Relaxed structures from a DFT study of a vacancy of Ga in GaN (P63mc)

They can include metastable forms, forms that only their symmetry keeps from distorting, and reference structures, such as a clean host or a free molecule. Many lattices were held, and may come from another functional. Learned potentials proposed many of the starting structures, and made any amorphous part.

A supercell with the defect (77 Ga and 78 N atoms, net moment 3 μB), relaxed in HSE06:
155
Lattice="11.1438 -2.7574 5.1846 -1.592 -8.2721 10.3692 6.3679 -5.5148 -10.3692" pbc="T T T"
N 7.962 -6.448 -8.409
Ga 6.368 -7.357 -7.768
N 6.367 -7.355 -5.819
N 9.55 -7.357 -5.822
N 12.729 -7.35 -5.821
N 4.767 -4.603 -5.821
Ga 6.372 -9.194 -5.187
Ga 4.774 -6.438 -5.181
Ga 7.959 -6.437 -5.183
Ga 11.138 -6.434 -5.183
N 6.372 -9.196 -3.237
N 9.553 -9.192 -3.229
N 12.736 -9.193 -3.23
N 15.918 -9.204 -3.225
N 4.776 -6.44 -3.227
N 7.958 -6.437 -3.229
N 11.14 -6.435 -3.23
N 3.184 -3.679 -3.228
N 6.366 -3.679 -3.239
Ga 4.777 -10.123 -2.61
Ga 7.961 -10.112 -2.594
Ga 11.144 -10.112 -2.592
Ga 14.323 -10.117 -2.591
Ga 6.368 -7.361 -2.59
Ga 9.55 -7.355 -2.591
Ga 12.728 -7.356 -2.589
Ga 15.899 -7.366 -2.605
Ga 4.777 -4.599 -2.595
Ga 7.955 -4.597 -2.597
N 6.532 -12.964 -0.697
N 4.777 -9.931 -0.695
N 7.972 -10.106 -0.637
N 11.148 -10.11 -0.637
N 14.327 -10.113 -0.638
N 3.178 -7.351 -0.635
N 6.377 -7.351 -0.635
N 9.555 -7.351 -0.636
N 12.734 -7.354 -0.636
N 4.78 -4.603 -0.639
N 7.96 -4.594 -0.642
N 11.144 -4.597 -0.641
N 3.187 -1.85 -0.636
Ga 14.327 -11.951 -0.004
Ga 7.975 -11.926 0.019
Ga 11.151 -11.948 0.001
Ga 6.395 -9.195 0.018
Ga 9.562 -9.187 0.002
Ga 12.739 -9.192 0.002
Ga 4.778 -6.442 -0.001
Ga 7.965 -6.429 0.001
Ga 11.145 -6.434 0.001
Ga 14.327 -6.436 0.003
Ga 3.189 -3.687 0
Ga 6.368 -3.678 0
Ga 9.553 -3.678 -0.006
Ga 1.58 -0.946 0.017
N 14.325 -11.953 1.946
N 9.556 -3.679 1.946
N 9.553 -14.708 1.955
N 7.97 -11.946 1.962
N 11.147 -11.949 1.956
N 3.175 -9.186 1.96
N 6.377 -9.186 1.961
N 9.553 -9.192 1.957
N 12.737 -9.194 1.956
N 1.59 -6.434 1.955
N 4.778 -6.436 1.954
N 7.964 -6.431 1.956
N 11.145 -6.437 1.956
N 3.187 -3.682 1.954
N 6.371 -3.677 1.955
N 4.775 -11.951 2.131
Ga 6.386 -12.881 2.578
Ga 9.558 -12.871 2.594
Ga 12.738 -12.87 2.59
Ga 4.775 -10.09 2.577
Ga 7.963 -10.111 2.602
Ga 11.145 -10.111 2.594
Ga 14.328 -10.118 2.595
Ga 9.553 -7.354 2.593
Ga 12.737 -7.356 2.593
Ga 3.183 -7.348 2.593
Ga 6.372 -7.347 2.594
Ga 1.593 -4.596 2.591
Ga 4.78 -4.597 2.593
Ga 7.966 -4.592 2.594
Ga 11.144 -4.598 2.59
Ga 3.19 -1.846 2.594
Ga 6.373 -1.838 2.593
N 14.169 -15.717 4.488
N 6.373 -12.875 4.547
N 9.55 -12.869 4.548
N 12.726 -12.863 4.547
N 4.774 -10.103 4.546
N 11.141 -10.11 4.548
N 3.185 -7.352 4.546
N 6.367 -7.354 4.548
N 9.551 -7.357 4.548
N 12.736 -7.356 4.547
N 1.595 -4.595 4.543
N 4.779 -4.596 4.547
N 7.96 -4.604 4.549
N 11.144 -4.608 4.546
N 1.592 -10.112 4.551
N 7.959 -10.112 4.553
Ga 12.723 -14.684 5.202
Ga 4.774 -11.951 5.167
Ga 7.958 -11.951 5.185
Ga 14.303 -11.953 5.202
Ga 11.136 -11.946 5.186
Ga 3.183 -9.189 5.187
Ga 6.365 -9.192 5.185
Ga 9.55 -9.193 5.187
Ga 12.732 -9.191 5.186
Ga 1.594 -6.433 5.181
Ga 4.776 -6.434 5.185
Ga 7.959 -6.44 5.186
Ga 11.143 -6.443 5.186
Ga 3.187 -3.679 5.185
Ga 6.372 -3.675 5.184
Ga 9.567 -3.699 5.202
N 12.725 -14.704 7.145
N 7.958 -11.951 7.139
N 11.142 -11.95 7.141
N 3.18 -9.191 7.141
N 6.365 -9.194 7.139
N 9.55 -9.193 7.14
N 1.592 -6.431 7.131
N 4.774 -6.435 7.139
N 7.958 -6.439 7.139
N 11.144 -6.436 7.14
Ga 9.549 -12.87 7.776
Ga 12.733 -12.868 7.786
Ga 1.588 -10.111 7.779
Ga 4.772 -10.115 7.773
Ga 7.957 -10.113 7.774
Ga 11.143 -10.112 7.776
Ga 3.18 -7.352 7.779
Ga 6.364 -7.356 7.774
Ga 9.551 -7.355 7.776
Ga -0.008 -7.35 7.758
N 4.773 -10.113 9.728
N 7.959 -10.111 9.728
N 11.145 -10.112 9.73
N 3.193 -7.352 9.734
N 6.369 -7.355 9.727
N 9.553 -7.354 9.73
Ga 11.142 -11.951 10.367
Ga 3.182 -9.192 10.368
Ga 6.364 -9.192 10.363
Ga 9.551 -9.193 10.357
N 11.141 -11.953 12.317
N 6.368 -9.189 12.315
N 9.552 -9.193 12.317
Ga 7.969 -10.107 12.943

A supercell with the defect (77 Ga and 78 N atoms, net moment 1 μB), relaxed in HSE06:
155
Lattice="11.1438 -2.7574 5.1846 -1.592 -8.2721 10.3692 6.3679 -5.5148 -10.3692" pbc="T T T"
N 7.962 -6.442 -8.405
Ga 6.368 -7.35 -7.766
N 6.368 -7.351 -5.818
N 9.552 -7.356 -5.82
N 12.727 -7.351 -5.822
N 4.765 -4.603 -5.819
Ga 6.376 -9.186 -5.194
Ga 4.775 -6.429 -5.185
Ga 7.96 -6.428 -5.186
Ga 11.135 -6.433 -5.181
N 6.376 -9.191 -3.242
N 9.554 -9.191 -3.228
N 12.736 -9.19 -3.229
N 15.919 -9.198 -3.221
N 4.776 -6.439 -3.226
N 7.96 -6.436 -3.228
N 11.143 -6.436 -3.228
N 3.182 -3.677 -3.227
N 6.366 -3.677 -3.242
Ga 4.777 -10.107 -2.644
Ga 7.963 -10.109 -2.595
Ga 11.146 -10.109 -2.592
Ga 14.328 -10.107 -2.588
Ga 6.37 -7.353 -2.593
Ga 9.551 -7.352 -2.591
Ga 12.737 -7.353 -2.585
Ga 15.957 -7.332 -2.62
Ga 4.78 -4.596 -2.6
Ga 7.955 -4.594 -2.603
N 6.58 -12.988 -0.718
N 4.778 -9.856 -0.724
N 7.97 -10.106 -0.638
N 11.148 -10.109 -0.636
N 14.326 -10.11 -0.637
N 12.734 -7.352 -0.633
N 3.178 -7.344 -0.636
N 6.377 -7.346 -0.637
N 9.554 -7.35 -0.636
N 4.781 -4.599 -0.641
N 7.959 -4.592 -0.644
N 11.145 -4.597 -0.642
N 3.188 -1.848 -0.637
Ga 7.995 -11.918 0.036
Ga 11.153 -11.946 0.003
Ga 14.325 -11.945 -0.011
Ga 6.416 -9.175 0.035
Ga 9.564 -9.184 0.005
Ga 12.739 -9.189 0.003
Ga 4.779 -6.435 0.001
Ga 7.966 -6.425 0.002
Ga 11.146 -6.433 0.002
Ga 14.333 -6.439 0
Ga 3.191 -3.686 0.001
Ga 6.369 -3.676 -0.002
Ga 9.553 -3.681 -0.013
Ga 1.584 -0.964 0.034
N 14.321 -11.948 1.942
N 9.555 -3.682 1.94
N 9.553 -14.705 1.954
N 4.776 -11.951 2.006
N 7.967 -11.945 1.966
N 11.144 -11.948 1.957
N 3.179 -9.187 1.964
N 6.375 -9.187 1.966
N 9.552 -9.191 1.958
N 12.735 -9.192 1.957
N 1.593 -6.433 1.957
N 4.778 -6.433 1.955
N 7.961 -6.432 1.956
N 11.143 -6.434 1.957
N 3.189 -3.677 1.954
N 6.372 -3.675 1.955
Ga 9.551 -12.869 2.599
Ga 12.735 -12.867 2.589
Ga 6.33 -12.847 2.564
Ga 4.776 -10.155 2.563
Ga 7.959 -10.111 2.607
Ga 11.144 -10.109 2.595
Ga 14.327 -10.11 2.593
Ga 3.188 -7.353 2.596
Ga 6.368 -7.353 2.598
Ga 9.551 -7.353 2.594
Ga 12.737 -7.353 2.593
Ga 1.596 -4.593 2.59
Ga 4.78 -4.596 2.593
Ga 7.962 -4.595 2.593
Ga 11.143 -4.596 2.589
Ga 3.186 -1.837 2.597
Ga 6.368 -1.836 2.592
N 14.117 -15.744 4.464
N 6.378 -12.874 4.55
N 12.729 -12.863 4.546
N 4.775 -10.099 4.549
N 11.142 -10.107 4.55
N 3.186 -7.35 4.547
N 9.551 -7.354 4.549
N 12.736 -7.351 4.548
N 1.597 -4.593 4.542
N 4.78 -4.595 4.547
N 7.958 -4.604 4.548
N 11.144 -4.603 4.545
N 9.553 -12.868 4.551
N 1.593 -10.111 4.553
N 7.96 -10.109 4.556
N 6.368 -7.352 4.55
Ga 12.702 -14.675 5.219
Ga 7.953 -11.953 5.184
Ga 4.775 -11.95 5.153
Ga 11.134 -11.943 5.189
Ga 14.283 -11.933 5.219
Ga 3.189 -9.192 5.184
Ga 6.36 -9.195 5.184
Ga 9.549 -9.192 5.189
Ga 12.73 -9.185 5.189
Ga 1.599 -6.43 5.175
Ga 4.777 -6.433 5.185
Ga 7.957 -6.441 5.189
Ga 11.143 -6.443 5.188
Ga 3.188 -3.676 5.185
Ga 6.37 -3.675 5.187
Ga 9.562 -3.718 5.218
N 12.729 -14.703 7.15
N 7.961 -11.948 7.141
N 11.145 -11.948 7.142
N 3.179 -9.188 7.142
N 6.367 -9.191 7.141
N 9.552 -9.19 7.143
N 1.596 -6.428 7.127
N 4.775 -6.432 7.139
N 7.959 -6.434 7.142
N 11.145 -6.433 7.141
Ga 0.001 -7.353 7.73
Ga 9.551 -12.868 7.774
Ga 12.738 -12.869 7.789
Ga 1.591 -10.111 7.776
Ga 4.772 -10.115 7.767
Ga 7.958 -10.111 7.773
Ga 11.146 -10.11 7.776
Ga 3.184 -7.351 7.777
Ga 6.366 -7.353 7.772
Ga 9.552 -7.351 7.776
N 4.772 -10.111 9.726
N 7.96 -10.109 9.732
N 11.146 -10.11 9.733
N 6.369 -7.352 9.726
N 9.554 -7.351 9.733
N 3.195 -7.35 9.733
Ga 11.145 -11.955 10.361
Ga 3.184 -9.191 10.369
Ga 6.361 -9.189 10.355
Ga 9.553 -9.191 10.351
N 11.14 -11.954 12.313
N 6.363 -9.186 12.309
N 9.552 -9.19 12.327
Ga 7.958 -10.11 12.912
